Relaxed structures from a DFT study of AlH3(N(CH3)3) adsorbed on Al-terminated RuAl(100) precovered with 1.9 tmm per nm²

They can include metastable forms and reference structures, such as a clean host or a free molecule. Learned potentials proposed many of the starting structures, and made any amorphous part.

A slab (Al49C11H24NRu36), relaxed in rev-vdW-DF2 with the first 48 atoms held:
121
Lattice="10.7907 0 0 -4.1503 9.9606 0 0 0 30" pbc="T T F"
Al 0 0 6
Al 4.15 0.83 6
Al 8.3 1.66 6
Al 1.66 2.49 6
Al 5.81 3.32 6
Al -0.83 4.15 6
Al 3.32 4.98 6
Al 7.471 5.81 6
Al 0.83 6.64 6
Al 4.98 7.471 6
Al -1.66 8.3 6
Al 2.49 9.131 6
Ru 2.075 0.415 7.496
Ru 6.225 1.245 7.496
Ru -0.415 2.075 7.496
Ru 3.735 2.905 7.496
Ru 7.886 3.735 7.496
Ru 1.245 4.565 7.496
Ru 5.395 5.395 7.496
Ru -1.245 6.225 7.496
Ru 2.905 7.056 7.496
Ru 7.055 7.886 7.496
Ru 0.415 8.716 7.496
Ru 4.565 9.546 7.496
Al 0 0 8.993
Al 4.15 0.83 8.993
Al 8.3 1.66 8.993
Al 1.66 2.49 8.993
Al 5.81 3.32 8.993
Al -0.83 4.15 8.993
Al 3.32 4.98 8.993
Al 7.471 5.81 8.993
Al 0.83 6.64 8.993
Al 4.98 7.471 8.993
Al -1.66 8.3 8.993
Al 2.49 9.131 8.993
Ru 2.075 0.415 10.489
Ru 6.225 1.245 10.489
Ru -0.415 2.075 10.489
Ru 3.735 2.905 10.489
Ru 7.886 3.735 10.489
Ru 1.245 4.565 10.489
Ru 5.395 5.395 10.489
Ru -1.245 6.225 10.489
Ru 2.905 7.056 10.489
Ru 7.055 7.886 10.489
Ru 0.415 8.716 10.489
Ru 4.565 9.546 10.489
Al 5.81 3.337 11.949
Al 0.003 0.02 11.968
Al 4.142 0.826 11.969
Al 8.31 1.649 11.966
Al 1.633 2.495 11.993
Al -0.796 4.168 11.998
Al 3.295 4.986 11.999
Al 7.48 5.785 11.971
Al 0.847 6.639 12.029
Al 4.961 7.49 11.979
Al -1.635 8.3 11.978
Al 2.475 9.084 11.997
Ru 6.225 1.21 13.435
Ru 7.068 7.864 13.428
Ru 2.133 0.383 13.536
Ru -0.471 2.084 13.532
Ru 3.732 2.902 13.478
Ru 7.898 3.706 13.482
Ru 5.404 5.453 13.512
Ru -1.265 6.247 13.527
Ru 4.532 9.558 13.531
Ru 2.954 7.048 13.564
Ru 0.376 8.769 13.59
Ru 1.254 4.565 13.695
Al 5.815 3.326 14.665
Al -4.15 9.958 14.695
Al 1.669 2.391 14.786
Al -0.928 4.157 14.882
Al 3.434 4.992 14.908
Al 7.474 5.744 14.899
Al 0.803 6.75 14.854
Al 2.493 9.069 14.939
Al 4.262 0.901 15.02
Al 8.183 1.647 14.997
Al 5.094 7.545 14.993
Al -1.762 8.268 15.01
Al 1.224 4.666 16.393
H -0.551 4.343 16.572
H 2.993 4.983 16.607
H 0.893 6.335 16.645
C 4.985 1.122 17.048
C 7.412 5.842 17.039
C 5.815 7.721 17.042
C 7.507 1.529 17.051
C 7.185 7.246 17.14
C -2.459 8.135 17.061
C 2.428 9.2 17.088
C 6.357 0.64 17.151
H 4.875 2.187 17.297
H 6.58 5.188 17.326
H 8.396 5.472 17.348
H 5.681 8.773 17.333
H 7.309 2.565 17.363
H 1.592 8.548 17.365
H 3.405 8.831 17.413
H -2.662 9.169 17.375
H 4.279 0.507 17.629
H 8.39 1.125 17.572
H 5.103 7.073 17.578
H -1.569 7.734 17.57
H 1.018 1.863 17.799
H -0.517 2.743 18.049
H 3.129 2.957 18.239
C 0.502 2.603 18.43
N 1.237 3.893 18.372
C 2.613 3.68 18.882
H 3.165 4.628 18.862
H -0.478 5.04 18.855
C 0.542 4.886 19.23
H 1.083 5.841 19.195
H 0.467 2.238 19.471
H 2.573 3.292 19.914
H 0.502 4.521 20.27

A slab (Al49C11H24NRu36), relaxed in rev-vdW-DF2 with the first 48 atoms held:
121
Lattice="10.7907 0 0 -4.1503 9.9606 0 0 0 30" pbc="T T F"
Al 0 0 6
Al 4.15 0.83 6
Al 8.3 1.66 6
Al 1.66 2.49 6
Al 5.81 3.32 6
Al -0.83 4.15 6
Al 3.32 4.98 6
Al 7.471 5.81 6
Al 0.83 6.64 6
Al 4.98 7.471 6
Al -1.66 8.3 6
Al 2.49 9.131 6
Ru 2.075 0.415 7.496
Ru 6.225 1.245 7.496
Ru -0.415 2.075 7.496
Ru 3.735 2.905 7.496
Ru 7.886 3.735 7.496
Ru 1.245 4.565 7.496
Ru 5.395 5.395 7.496
Ru -1.245 6.225 7.496
Ru 2.905 7.056 7.496
Ru 7.055 7.886 7.496
Ru 0.415 8.716 7.496
Ru 4.565 9.546 7.496
Al 0 0 8.993
Al 4.15 0.83 8.993
Al 8.3 1.66 8.993
Al 1.66 2.49 8.993
Al 5.81 3.32 8.993
Al -0.83 4.15 8.993
Al 3.32 4.98 8.993
Al 7.471 5.81 8.993
Al 0.83 6.64 8.993
Al 4.98 7.471 8.993
Al -1.66 8.3 8.993
Al 2.49 9.131 8.993
Ru 2.075 0.415 10.489
Ru 6.225 1.245 10.489
Ru -0.415 2.075 10.489
Ru 3.735 2.905 10.489
Ru 7.886 3.735 10.489
Ru 1.245 4.565 10.489
Ru 5.395 5.395 10.489
Ru -1.245 6.225 10.489
Ru 2.905 7.056 10.489
Ru 7.055 7.886 10.489
Ru 0.415 8.716 10.489
Ru 4.565 9.546 10.489
Al 8.283 1.673 11.945
Al 4.117 0.837 12.006
Al 1.692 2.504 12.002
Al 5.787 3.32 11.989
Al -0.808 4.129 11.962
Al 3.337 4.974 12.026
Al 7.449 5.833 11.976
Al 0.851 6.654 11.986
Al 4.964 7.433 11.995
Al -1.652 8.319 11.973
Al 2.484 9.115 11.976
Al -4.131 9.949 11.968
Ru -1.234 6.202 13.43
Ru 4.575 9.521 13.431
Ru 2.031 0.417 13.541
Ru 6.197 1.214 13.488
Ru -0.422 2.041 13.473
Ru 7.915 3.795 13.485
Ru 1.231 4.596 13.524
Ru 7.026 7.894 13.534
Ru 5.432 5.401 13.553
Ru 2.868 7.087 13.591
Ru 0.471 8.708 13.564
Ru 3.739 2.898 13.702
Al 8.283 1.667 14.662
Al -1.661 8.293 14.7
Al 1.54 2.483 14.846
Al 5.921 3.326 14.79
Al 4.134 0.721 14.912
Al -0.81 4.085 14.895
Al 3.287 5.071 14.884
Al 4.981 7.428 14.93
Al 7.585 5.874 14.993
Al 0.723 6.628 15.006
Al 2.614 9.18 15.011
Al 6.538 9.952 14.996
Al 3.611 2.894 16.392
H 3.942 1.116 16.605
H 1.936 2.563 16.626
H 3.243 4.642 16.584
C -0.86 4.182 17.037
C -2.475 6.05 17.042
C 3.342 9.428 17.038
C 5.862 9.848 17.049
C -1.098 5.585 17.139
C 0.038 6.483 17.062
C 4.938 7.556 17.075
C 4.716 8.958 17.144
H 7.373 0.532 17.276
H 9.103 3.522 17.324
H 4.095 6.913 17.349
H -2.611 7.102 17.336
H 9.811 0.926 17.35
H 0.124 3.82 17.355
H 5.914 7.188 17.407
H -0.168 7.515 17.378
H 7.622 5.401 17.6
H 0.937 6.083 17.555
H 2.638 8.814 17.623
H 6.749 9.455 17.569
H 6.357 2.66 17.869
H 5.311 4.85 18.146
H 5.415 1.18 18.209
N 4.329 2.99 18.384
C 5.588 2.217 18.52
C 4.582 4.385 18.822
H 3.65 4.96 18.779
H 3.102 1.349 18.916
C 3.288 2.379 19.247
H 2.357 2.955 19.16
H 5.936 2.241 19.567
H 4.976 4.388 19.852
H 3.623 2.376 20.299

A slab (Al49C11H24NRu36), relaxed in rev-vdW-DF2 with the first 48 atoms held:
121
Lattice="10.7907 0 0 -4.1503 9.9606 0 0 0 30" pbc="T T F"
Al 0 0 6
Al 4.15 0.83 6
Al 8.3 1.66 6
Al 1.66 2.49 6
Al 5.81 3.32 6
Al -0.83 4.15 6
Al 3.32 4.98 6
Al 7.471 5.81 6
Al 0.83 6.64 6
Al 4.98 7.471 6
Al -1.66 8.3 6
Al 2.49 9.131 6
Ru 2.075 0.415 7.496
Ru 6.225 1.245 7.496
Ru -0.415 2.075 7.496
Ru 3.735 2.905 7.496
Ru 7.886 3.735 7.496
Ru 1.245 4.565 7.496
Ru 5.395 5.395 7.496
Ru -1.245 6.225 7.496
Ru 2.905 7.056 7.496
Ru 7.055 7.886 7.496
Ru 0.415 8.716 7.496
Ru 4.565 9.546 7.496
Al 0 0 8.993
Al 4.15 0.83 8.993
Al 8.3 1.66 8.993
Al 1.66 2.49 8.993
Al 5.81 3.32 8.993
Al -0.83 4.15 8.993
Al 3.32 4.98 8.993
Al 7.471 5.81 8.993
Al 0.83 6.64 8.993
Al 4.98 7.471 8.993
Al -1.66 8.3 8.993
Al 2.49 9.131 8.993
Ru 2.075 0.415 10.489
Ru 6.225 1.245 10.489
Ru -0.415 2.075 10.489
Ru 3.735 2.905 10.489
Ru 7.886 3.735 10.489
Ru 1.245 4.565 10.489
Ru 5.395 5.395 10.489
Ru -1.245 6.225 10.489
Ru 2.905 7.056 10.489
Ru 7.055 7.886 10.489
Ru 0.415 8.716 10.489
Ru 4.565 9.546 10.489
Al 8.299 1.657 11.948
Al 7.461 5.836 11.945
Al 0.024 0.034 11.989
Al 4.102 0.825 12.027
Al 1.685 2.47 12.03
Al 5.782 3.3 11.975
Al -0.806 4.14 11.964
Al 3.3 4.958 12.001
Al 0.867 6.658 11.992
Al 4.991 7.454 11.968
Al -1.646 8.332 12.001
Al 2.464 9.119 11.983
Ru 7.914 3.751 13.44
Ru -1.211 6.237 13.43
Ru 4.579 9.523 13.431
Ru 6.198 1.208 13.49
Ru -0.433 2.105 13.543
Ru 1.216 4.577 13.532
Ru 5.376 5.383 13.469
Ru 2.936 7.095 13.531
Ru 7.052 7.94 13.524
Ru 2.029 0.352 13.629
Ru 0.428 8.695 13.602
Ru 3.731 2.885 13.692
Al 8.274 1.659 14.693
Al 7.465 5.827 14.663
Al 5.915 3.331 14.778
Al 4.135 0.717 14.936
Al 1.551 2.474 14.889
Al 3.283 5.064 14.855
Al 0.902 6.65 14.941
Al 5.017 7.423 14.91
Al 10.675 0.023 15.015
Al -0.864 4.25 14.976
Al -1.661 8.171 15.022
Al 2.609 9.162 14.993
Al 3.652 2.909 16.404
H 3.981 1.138 16.628
H 3.299 4.66 16.562
H 1.969 2.6 16.659
C -1.088 4.908 17.025
C 4.969 7.55 17.047
C 3.357 9.414 17.023
C -0.664 6.295 17.145
C 0.731 6.575 17.076
C -1.589 7.412 17.057
C 4.733 8.952 17.139
C 5.866 9.851 17.07
H 7.382 0.519 17.259
H 8.653 4.725 17.298
H 4.131 6.897 17.318
H -2.622 7.17 17.343
H 9.809 0.924 17.38
H 1.416 5.771 17.372
H 5.944 7.189 17.396
H 1.041 7.571 17.409
H -0.417 4.212 17.553
H -1.234 8.303 17.598
H 2.663 8.802 17.621
H 6.766 9.457 17.566
H 6.376 2.599 17.915
H 5.422 4.829 18.13
H 5.377 1.165 18.284
N 4.361 3.02 18.405
C 5.587 2.201 18.571
H 3.76 5.025 18.744
C 4.666 4.413 18.81
H 3.062 1.444 18.963
H 2.384 3.084 19.165
C 3.289 2.472 19.273
H 5.927 2.239 19.62
H 5.051 4.427 19.844
H 3.616 2.478 20.327

A slab (Al49C11H24NRu36), relaxed in rev-vdW-DF2 with the first 48 atoms held:
121
Lattice="10.7907 0 0 -4.1503 9.9606 0 0 0 30" pbc="T T F"
Al 0 0 6
Al 4.15 0.83 6
Al 8.3 1.66 6
Al 1.66 2.49 6
Al 5.81 3.32 6
Al -0.83 4.15 6
Al 3.32 4.98 6
Al 7.471 5.81 6
Al 0.83 6.64 6
Al 4.98 7.471 6
Al -1.66 8.3 6
Al 2.49 9.131 6
Ru 2.075 0.415 7.496
Ru 6.225 1.245 7.496
Ru -0.415 2.075 7.496
Ru 3.735 2.905 7.496
Ru 7.886 3.735 7.496
Ru 1.245 4.565 7.496
Ru 5.395 5.395 7.496
Ru -1.245 6.225 7.496
Ru 2.905 7.056 7.496
Ru 7.055 7.886 7.496
Ru 0.415 8.716 7.496
Ru 4.565 9.546 7.496
Al 0 0 8.993
Al 4.15 0.83 8.993
Al 8.3 1.66 8.993
Al 1.66 2.49 8.993
Al 5.81 3.32 8.993
Al -0.83 4.15 8.993
Al 3.32 4.98 8.993
Al 7.471 5.81 8.993
Al 0.83 6.64 8.993
Al 4.98 7.471 8.993
Al -1.66 8.3 8.993
Al 2.49 9.131 8.993
Ru 2.075 0.415 10.489
Ru 6.225 1.245 10.489
Ru -0.415 2.075 10.489
Ru 3.735 2.905 10.489
Ru 7.886 3.735 10.489
Ru 1.245 4.565 10.489
Ru 5.395 5.395 10.489
Ru -1.245 6.225 10.489
Ru 2.905 7.056 10.489
Ru 7.055 7.886 10.489
Ru 0.415 8.716 10.489
Ru 4.565 9.546 10.489
Al 8.312 1.675 11.938
Al 0.029 0.007 11.981
Al 4.113 0.795 11.995
Al 1.674 2.472 11.979
Al 5.788 3.336 11.976
Al -0.836 4.155 11.973
Al 3.349 4.998 11.998
Al 7.462 5.838 11.993
Al 0.83 6.659 11.995
Al 4.984 7.418 11.995
Al -1.644 8.325 12.01
Al 2.462 9.104 11.971
Ru 4.565 9.529 13.406
Ru 6.215 1.2 13.453
Ru -0.372 2.088 13.509
Ru 3.71 2.899 13.514
Ru 7.875 3.759 13.46
Ru 1.233 4.559 13.457
Ru -1.209 6.222 13.538
Ru 7.043 7.923 13.539
Ru 2.017 0.451 13.623
Ru 5.424 5.381 13.648
Ru 2.884 7.078 13.554
Ru 0.465 8.675 13.638
Al 8.306 1.675 14.643
Al 4.141 0.834 14.793
Al 5.837 3.186 14.794
Al 3.292 4.985 14.827
Al -1.667 8.301 14.805
Al -0.897 4.114 14.897
Al 7.546 5.852 14.862
Al 4.959 7.493 14.874
Al 10.655 0.032 14.982
Al 1.642 2.605 15.026
Al 0.869 6.513 15.037
Al 2.601 9.18 14.988
Al 5.486 5.174 16.447
H 5.763 3.478 16.496
H 3.78 4.991 16.599
H 7.172 5.677 16.604
C -0.856 4.134 17.038
C 4.957 7.628 17.047
C 5.772 9.955 17.048
C 1.445 3.267 17.08
C 0.96 5.792 17.091
C 4.661 9.044 17.128
C 3.279 9.444 17.052
C 0.538 4.401 17.164
H 7.225 0.529 17.32
H 9.696 1.033 17.32
H -1.2 3.138 17.339
H -1.543 4.941 17.314
H 2.474 3.469 17.395
H 1.992 5.975 17.416
H 5.964 7.413 17.424
H 4.164 7.018 17.501
H 1.043 2.365 17.567
H 0.256 6.471 17.595
H 2.589 8.751 17.556
H 6.68 9.593 17.553
H 7.323 3.609 18.407
H 5.729 2.811 18.506
N 5.689 4.926 18.724
H 7.478 6.054 18.842
C 6.352 3.612 18.921
H 3.741 4.114 18.916
H 3.863 5.858 19.27
C 4.365 4.888 19.381
C 6.531 5.948 19.388
H 6.01 6.912 19.404
H 6.509 3.434 20
H 6.745 5.641 20.427
H 4.477 4.665 20.458

A slab (Al49C11H24NRu36), relaxed in rev-vdW-DF2 with the first 48 atoms held:
121
Lattice="10.7907 0 0 -4.1503 9.9606 0 0 0 30" pbc="T T F"
Al 0 0 6
Al 4.15 0.83 6
Al 8.3 1.66 6
Al 1.66 2.49 6
Al 5.81 3.32 6
Al -0.83 4.15 6
Al 3.32 4.98 6
Al 7.471 5.81 6
Al 0.83 6.64 6
Al 4.98 7.471 6
Al -1.66 8.3 6
Al 2.49 9.131 6
Ru 2.075 0.415 7.496
Ru 6.225 1.245 7.496
Ru -0.415 2.075 7.496
Ru 3.735 2.905 7.496
Ru 7.886 3.735 7.496
Ru 1.245 4.565 7.496
Ru 5.395 5.395 7.496
Ru -1.245 6.225 7.496
Ru 2.905 7.056 7.496
Ru 7.055 7.886 7.496
Ru 0.415 8.716 7.496
Ru 4.565 9.546 7.496
Al 0 0 8.993
Al 4.15 0.83 8.993
Al 8.3 1.66 8.993
Al 1.66 2.49 8.993
Al 5.81 3.32 8.993
Al -0.83 4.15 8.993
Al 3.32 4.98 8.993
Al 7.471 5.81 8.993
Al 0.83 6.64 8.993
Al 4.98 7.471 8.993
Al -1.66 8.3 8.993
Al 2.49 9.131 8.993
Ru 2.075 0.415 10.489
Ru 6.225 1.245 10.489
Ru -0.415 2.075 10.489
Ru 3.735 2.905 10.489
Ru 7.886 3.735 10.489
Ru 1.245 4.565 10.489
Ru 5.395 5.395 10.489
Ru -1.245 6.225 10.489
Ru 2.905 7.056 10.489
Ru 7.055 7.886 10.489
Ru 0.415 8.716 10.489
Ru 4.565 9.546 10.489
Al 0.027 0.01 11.993
Al 4.123 0.789 12.006
Al 8.307 1.667 11.956
Al 1.671 2.461 11.986
Al 5.8 3.305 11.96
Al -0.852 4.146 11.975
Al 3.328 4.99 11.957
Al 7.487 5.837 11.97
Al 0.831 6.671 11.992
Al 4.985 7.448 11.977
Al -1.644 8.328 12.017
Al 2.461 9.128 11.987
Ru 1.22 4.562 13.427
Ru 4.572 9.517 13.433
Ru 6.213 1.223 13.514
Ru -0.377 2.083 13.531
Ru 3.72 2.887 13.514
Ru 7.87 3.745 13.482
Ru 5.411 5.386 13.486
Ru -1.202 6.226 13.543
Ru 2.9 7.092 13.538
Ru 7.036 7.925 13.549
Ru 2.015 0.45 13.648
Ru 0.468 8.674 13.646
Al 8.314 1.655 14.68
Al 3.31 4.99 14.687
Al 7.485 5.829 14.746
Al 4.14 0.816 14.816
Al 5.807 3.314 14.772
Al -1.664 8.297 14.814
Al -0.88 4.127 14.907
Al 4.978 7.409 14.93
Al 10.653 0.016 15.037
Al 1.645 2.618 15.027
Al 0.895 6.52 15.035
Al 2.612 9.162 15.025
C -0.784 4.132 17.028
C 1.551 3.338 17.064
C 1.009 5.828 17.08
C 4.964 7.514 17.064
C 3.3 9.343 17.062
C 5.798 9.842 17.08
C 0.605 4.436 17.152
C 4.684 8.911 17.162
H 7.277 0.432 17.337
H -1.079 3.111 17.294
H 9.699 0.908 17.384
H 2.58 3.598 17.35
H -1.494 4.894 17.369
H 2.037 6.018 17.417
H 4.161 6.837 17.377
H 5.956 7.185 17.395
H 1.214 2.437 17.601
H 0.298 6.5 17.585
H 2.605 8.677 17.596
H 6.691 9.483 17.614
H 7.864 2.836 18.881
H 8.026 5.462 19.617
H 8.068 1.243 19.692
H -0.74 3.545 19.663
C 7.71 2.28 19.816
H 6.638 2.272 20.054
H -0.513 1.958 20.478
C -0.897 2.987 20.595
N 8.444 2.959 20.91
Al 7.739 4.891 21.104
H -0.358 3.489 21.408
H 6.196 4.599 21.453
H 8.592 1.189 22.09
C 8.227 2.227 22.181
H -2.103 5.429 22.283
H 7.155 2.22 22.415
H 8.767 2.737 22.988

A slab (Al48C8H12Ru36), relaxed in rev-vdW-DF2 with the first 48 atoms held:
104
Lattice="10.7907 0 0 -4.1503 9.9606 0 0 0 30" pbc="T T F"
Al 0 0 6
Al 4.15 0.83 6
Al 8.3 1.66 6
Al 1.66 2.49 6
Al 5.81 3.32 6
Al -0.83 4.15 6
Al 3.32 4.98 6
Al 7.471 5.81 6
Al 0.83 6.64 6
Al 4.98 7.471 6
Al -1.66 8.3 6
Al 2.49 9.131 6
Ru 2.075 0.415 7.496
Ru 6.225 1.245 7.496
Ru -0.415 2.075 7.496
Ru 3.735 2.905 7.496
Ru 7.886 3.735 7.496
Ru 1.245 4.565 7.496
Ru 5.395 5.395 7.496
Ru -1.245 6.225 7.496
Ru 2.905 7.056 7.496
Ru 7.055 7.886 7.496
Ru 0.415 8.716 7.496
Ru 4.565 9.546 7.496
Al 0 0 8.993
Al 4.15 0.83 8.993
Al 8.3 1.66 8.993
Al 1.66 2.49 8.993
Al 5.81 3.32 8.993
Al -0.83 4.15 8.993
Al 3.32 4.98 8.993
Al 7.471 5.81 8.993
Al 0.83 6.64 8.993
Al 4.98 7.471 8.993
Al -1.66 8.3 8.993
Al 2.49 9.131 8.993
Ru 2.075 0.415 10.489
Ru 6.225 1.245 10.489
Ru -0.415 2.075 10.489
Ru 3.735 2.905 10.489
Ru 7.886 3.735 10.489
Ru 1.245 4.565 10.489
Ru 5.395 5.395 10.489
Ru -1.245 6.225 10.489
Ru 2.905 7.056 10.489
Ru 7.055 7.886 10.489
Ru 0.415 8.716 10.489
Ru 4.565 9.546 10.489
Al 0.005 0.017 11.981
Al 4.14 0.817 11.984
Al 8.316 1.648 11.976
Al 1.636 2.471 11.979
Al 5.803 3.335 11.956
Al -0.824 4.158 11.97
Al 3.325 4.988 11.972
Al 7.48 5.785 11.975
Al 0.841 6.664 11.994
Al 4.964 7.49 11.986
Al -1.639 8.316 11.99
Al 2.474 9.089 12.002
Ru 6.23 1.212 13.442
Ru 7.07 7.859 13.442
Ru 3.72 2.888 13.499
Ru 7.895 3.705 13.491
Ru 1.251 4.566 13.508
Ru 5.411 5.448 13.526
Ru -1.266 6.258 13.537
Ru 2.127 0.407 13.578
Ru -0.464 2.077 13.56
Ru 2.954 7.056 13.576
Ru 0.378 8.75 13.607
Ru 4.529 9.556 13.556
Al 5.808 3.323 14.678
Al 6.641 9.944 14.715
Al 1.644 2.477 14.79
Al -0.843 4.172 14.773
Al 3.349 4.966 14.788
Al 0.83 6.651 14.772
Al 7.484 5.733 14.926
Al 4.265 0.887 15.033
Al 8.176 1.651 15.022
Al 5.107 7.536 15.015
Al -1.765 8.292 15.035
Al 2.482 9.076 14.963
C 4.962 1.125 17.059
C 7.479 1.558 17.061
C 7.449 5.841 17.056
C 5.826 7.702 17.054
C -2.457 8.15 17.075
C 2.424 9.219 17.094
C 6.336 0.661 17.161
C 7.202 7.243 17.152
H 4.818 2.182 17.327
H 7.266 2.594 17.359
H 6.628 5.182 17.366
H 8.434 5.494 17.388
H 1.595 8.568 17.396
H 5.686 8.752 17.353
H 3.402 8.866 17.433
H -2.678 9.179 17.391
H 4.26 0.488 17.619
H 8.36 1.177 17.6
H 5.127 7.05 17.6
H -1.568 7.764 17.597
